Relaxed surfaces of Si5Ta4As3 (P4mm)

Miller indices refer to the conventional cell with roughly a = 5.0 Å, c = 7.8 Å. A slab's termination, or an adsorbate's site, needn't be the most stable one. Unless it was free, the lattice is the bulk crystal's, which may come from another functional.

A (001) slab (6 As, 10 Si and 8 Ta atoms), relaxed in r2SCAN with the first 12 atoms held:
24
Lattice="4.9155 0 0 0 4.9155 0 0 0 28.9874" pbc="T T F"
As 2.458 2.458 6.077
Si 0 0 6.576
Ta 2.458 0 7.313
Ta 0 2.458 7.313
Si 1.234 1.234 9.301
Si 3.681 1.234 9.301
Si 1.234 3.681 9.301
Si 3.681 3.681 9.301
Ta 0 0 11.298
Ta 2.458 2.458 11.311
As 2.458 0 12.411
As 0 2.458 12.411
Si 0 0 14.09
As 2.458 2.458 14.108
Ta 2.458 0 15.165
Ta 0 2.458 15.165
Si 1.229 1.229 17.169
Si 3.687 1.229 17.169
Si 1.229 3.687 17.169
Si 3.687 3.687 17.169
Ta 0 0 19.166
Ta 2.458 2.458 19.174
As 2.458 0 20.268
As 0 2.458 20.268

A (001) slab with H added as an adsorbate (12 As, 1 H, 20 Si and 16 Ta atoms), relaxed in r2SCAN with the first 24 atoms held:
49
Lattice="4.9155 4.9155 0 -4.9155 4.9155 0 0 0 28.9874" pbc="T T F"
As 0 2.458 6.221
As -2.458 4.915 6.221
As 2.458 4.915 6.221
As 0 7.373 6.221
Ta 0 0 7.323
Ta -2.458 2.458 7.315
Ta 2.458 2.458 7.315
Ta 0 4.915 7.323
Si -1.229 1.229 9.32
Si 1.229 1.229 9.32
Si -3.687 3.687 9.32
Si -1.229 3.687 9.32
Si 1.229 3.687 9.32
Si 3.687 3.687 9.32
Si -1.229 6.144 9.32
Si 1.229 6.144 9.32
Ta 0 2.458 11.324
Ta -2.458 4.915 11.324
Ta 2.458 4.915 11.324
Ta 0 7.373 11.324
Si 0 0 12.411
As -2.458 2.458 12.379
As 2.458 2.458 12.379
Si 0 4.915 12.411
As 0 2.464 14.079
As -2.451 4.915 14.079
As 2.451 4.915 14.079
As 0 7.367 14.079
Ta 0 0 15.192
Ta -2.458 2.458 15.177
Ta 2.458 2.458 15.177
Ta 0 4.915 15.21
Si -1.231 1.231 17.183
Si 1.231 1.231 17.183
Si -3.684 3.684 17.183
Si -1.236 3.68 17.201
Si 1.236 3.68 17.201
Si 3.684 3.684 17.183
Si -1.236 6.151 17.201
Si 1.236 6.151 17.201
Ta 0 2.431 19.187
Ta -2.485 4.915 19.187
Ta 2.485 4.915 19.187
Ta 0 7.4 19.187
Si 0 4.915 19.808
Si 0 0 20.28
As -2.458 2.458 20.352
As 2.458 2.458 20.352
H 0 0 21.777

A (001) slab with H added as an adsorbate (12 As, 1 H, 20 Si and 16 Ta atoms), relaxed in r2SCAN with the first 24 atoms held:
49
Lattice="4.9155 4.9155 0 -4.9155 4.9155 0 0 0 28.9874" pbc="T T F"
As -2.458 2.458 6.077
As 2.458 2.458 6.077
Si 0 0 6.576
Si 0 4.915 6.576
Ta 0 2.458 7.313
Ta -2.458 4.915 7.313
Ta 2.458 4.915 7.313
Ta 0 7.373 7.313
Si -1.234 1.234 9.301
Si 1.234 1.234 9.301
Si -3.681 3.681 9.301
Si -1.234 3.681 9.301
Si 1.234 3.681 9.301
Si 3.681 3.681 9.301
Si -1.234 6.15 9.301
Si 1.234 6.15 9.301
Ta 0 0 11.298
Ta -2.458 2.458 11.311
Ta 2.458 2.458 11.311
Ta 0 4.915 11.298
As 0 2.458 12.411
As -2.458 4.915 12.411
As 2.458 4.915 12.411
As 0 7.373 12.411
Si 0.001 0 14.09
As -2.458 2.459 14.109
Si -0.001 4.915 14.09
As -2.458 7.372 14.109
Ta 0 2.458 15.161
Ta -2.458 4.915 15.163
Ta 2.458 4.915 15.163
Ta 0 7.373 15.161
Si -1.226 1.232 17.165
Si 1.227 1.23 17.171
Si -1.227 3.685 17.171
Si 1.226 3.684 17.165
Si -1.227 6.146 17.171
Si 1.226 6.147 17.165
Si -1.226 8.599 17.165
Si 1.227 8.601 17.171
Ta 2.458 2.49 19.172
Ta 0.032 4.915 19.162
Ta 4.884 4.915 19.162
Ta 2.458 7.341 19.172
As -2.458 4.915 20.186
As 0 2.458 20.335
As 2.458 4.915 20.28
As 0 7.373 20.335
H -2.458 4.915 21.693

A (001) slab (12 As, 20 Si and 16 Ta atoms), relaxed in r2SCAN with the first 24 atoms held:
48
Lattice="4.9155 4.9155 0 -4.9155 4.9155 0 0 0 28.9874" pbc="T T F"
As 0 2.458 6.221
As -2.458 4.915 6.221
As 2.458 4.915 6.221
As 0 7.373 6.221
Ta 0 0 7.323
Ta -2.458 2.458 7.315
Ta 2.458 2.458 7.315
Ta 0 4.915 7.323
Si -1.229 1.229 9.32
Si 1.229 1.229 9.32
Si -3.687 3.687 9.32
Si -1.229 3.687 9.32
Si 1.229 3.687 9.32
Si 3.687 3.687 9.32
Si -1.229 6.144 9.32
Si 1.229 6.144 9.32
Ta 0 2.458 11.324
Ta -2.458 4.915 11.324
Ta 2.458 4.915 11.324
Ta 0 7.373 11.324
Si 0 0 12.411
As -2.458 2.458 12.379
As 2.458 2.458 12.379
Si 0 4.915 12.411
As 0 2.458 14.076
As -2.458 4.915 14.076
As 2.458 4.915 14.076
As 0 7.373 14.076
Ta 0 0 15.203
Ta -2.458 2.458 15.176
Ta 2.458 2.458 15.176
Ta 0 4.915 15.205
Si -1.235 1.235 17.191
Si 1.235 1.235 17.191
Si -3.68 3.68 17.191
Si -1.235 3.68 17.194
Si 1.235 3.68 17.194
Si 3.68 3.68 17.191
Si -1.235 6.151 17.194
Si 1.235 6.151 17.194
Ta 0 2.457 19.182
Ta -2.459 4.915 19.182
Ta 2.459 4.915 19.182
Ta 0 7.374 19.182
Si 0 0 19.91
Si 0 4.915 19.911
As -2.458 2.458 20.426
As 2.458 2.458 20.426

A (001) slab with S added as an adsorbate (12 As, 1 S, 20 Si and 16 Ta atoms), relaxed in r2SCAN with the first 24 atoms held:
49
Lattice="4.9155 4.9155 0 -4.9155 4.9155 0 0 0 28.9874" pbc="T T F"
As 0 2.458 6.221
As -2.458 4.915 6.221
As 2.458 4.915 6.221
As 0 7.373 6.221
Ta 0 0 7.323
Ta -2.458 2.458 7.315
Ta 2.458 2.458 7.315
Ta 0 4.915 7.323
Si -1.229 1.229 9.32
Si 1.229 1.229 9.32
Si -3.687 3.687 9.32
Si -1.229 3.687 9.32
Si 1.229 3.687 9.32
Si 3.687 3.687 9.32
Si -1.229 6.144 9.32
Si 1.229 6.144 9.32
Ta 0 2.458 11.324
Ta -2.458 4.915 11.324
Ta 2.458 4.915 11.324
Ta 0 7.373 11.324
Si 0 0 12.411
As -2.458 2.458 12.379
As 2.458 2.458 12.379
Si 0 4.915 12.411
As 0.01 2.46 14.078
As -2.455 4.925 14.078
As 2.46 4.91 14.079
As -0.006 7.376 14.079
Ta -2.454 2.461 15.148
Ta 0.002 0.002 15.197
Ta 2.458 2.458 15.205
Ta 0 4.915 15.192
Si -1.225 3.691 17.147
Si 1.233 6.148 17.145
Si -1.239 1.245 17.166
Si 1.227 1.227 17.225
Si -3.67 3.677 17.166
Si 1.24 3.685 17.243
Si 3.692 3.692 17.222
Si -1.23 6.156 17.243
Ta -0.111 2.451 19.201
Ta -2.465 4.805 19.201
Ta 2.486 5.017 19.181
Ta 0.102 7.402 19.181
Si 0.011 4.927 19.897
Si 0.043 0.043 20.166
As 2.452 7.368 20.393
S 3.595 3.595 21.031
As 1.504 1.504 21.115

A (001) slab with S added as an adsorbate (12 As, 1 S, 20 Si and 16 Ta atoms), relaxed in r2SCAN with the first 24 atoms held:
49
Lattice="4.9155 4.9155 0 -4.9155 4.9155 0 0 0 28.9874" pbc="T T F"
As 0 2.458 6.221
As -2.458 4.915 6.221
As 2.458 4.915 6.221
As 0 7.373 6.221
Ta 0 0 7.323
Ta -2.458 2.458 7.315
Ta 2.458 2.458 7.315
Ta 0 4.915 7.323
Si -1.229 1.229 9.32
Si 1.229 1.229 9.32
Si -3.687 3.687 9.32
Si -1.229 3.687 9.32
Si 1.229 3.687 9.32
Si 3.687 3.687 9.32
Si -1.229 6.144 9.32
Si 1.229 6.144 9.32
Ta 0 2.458 11.324
Ta -2.458 4.915 11.324
Ta 2.458 4.915 11.324
Ta 0 7.373 11.324
Si 0 0 12.411
As -2.458 2.458 12.379
As 2.458 2.458 12.379
Si 0 4.915 12.411
As 0.005 2.462 14.083
As -2.446 4.915 14.081
As 2.457 4.915 14.082
As 0.005 7.369 14.083
Ta -2.451 2.461 15.178
Ta -4.903 4.915 15.195
Ta 0.001 4.915 15.205
Ta -2.451 7.37 15.178
Si -1.23 1.231 17.182
Si -3.676 3.686 17.204
Si -1.231 3.682 17.217
Si 1.235 3.678 17.191
Si -3.676 6.145 17.204
Si -1.231 6.149 17.217
Si 1.235 6.153 17.191
Si -1.23 8.599 17.182
Ta -0.011 2.437 19.175
Ta -2.503 4.915 19.241
Ta 2.461 4.915 19.171
Ta -0.011 7.394 19.175
Si -0.01 4.915 19.826
Si 0 0 20.178
As 2.466 2.506 20.348
As 2.466 7.325 20.348
S -3.556 4.915 21.758

A (001) slab (12 As, 20 Si and 16 Ta atoms), relaxed in r2SCAN with the first 24 atoms held:
48
Lattice="4.9155 4.9155 0 -4.9155 4.9155 0 0 0 28.9874" pbc="T T F"
As 0 2.458 6.221
As -2.458 4.915 6.221
As 2.458 4.915 6.221
As 0 7.373 6.221
Ta 0 0 7.323
Ta -2.458 2.458 7.315
Ta 2.458 2.458 7.315
Ta 0 4.915 7.323
Si -1.229 1.229 9.32
Si 1.229 1.229 9.32
Si -3.687 3.687 9.32
Si -1.229 3.687 9.32
Si 1.229 3.687 9.32
Si 3.687 3.687 9.32
Si -1.229 6.144 9.32
Si 1.229 6.144 9.32
Ta 0 2.458 11.324
Ta -2.458 4.915 11.324
Ta 2.458 4.915 11.324
Ta 0 7.373 11.324
Si 0 0 12.411
As -2.458 2.458 12.379
As 2.458 2.458 12.379
Si 0 4.915 12.411
As 0.006 2.458 14.082
As -2.458 4.921 14.082
As 2.457 4.909 14.087
As -0.007 7.373 14.087
Ta -2.451 2.465 15.157
Ta 2.456 2.456 15.209
Ta -0.005 4.911 15.199
Ta 4.913 4.913 15.201
Si 1.224 1.224 17.225
Si -1.227 3.689 17.168
Si 1.233 3.679 17.245
Si 3.681 3.681 17.243
Si -1.237 6.149 17.245
Si 1.238 6.154 17.157
Si 3.679 6.15 17.175
Si 1.235 8.594 17.175
Ta -0.098 2.419 19.213
Ta -2.496 4.817 19.213
Ta 2.45 5.053 19.16
Ta 0.137 7.365 19.16
Si -0.006 4.91 19.904
Si 4.824 4.824 20.201
As 2.457 7.372 20.39
As 1.453 1.453 21.11
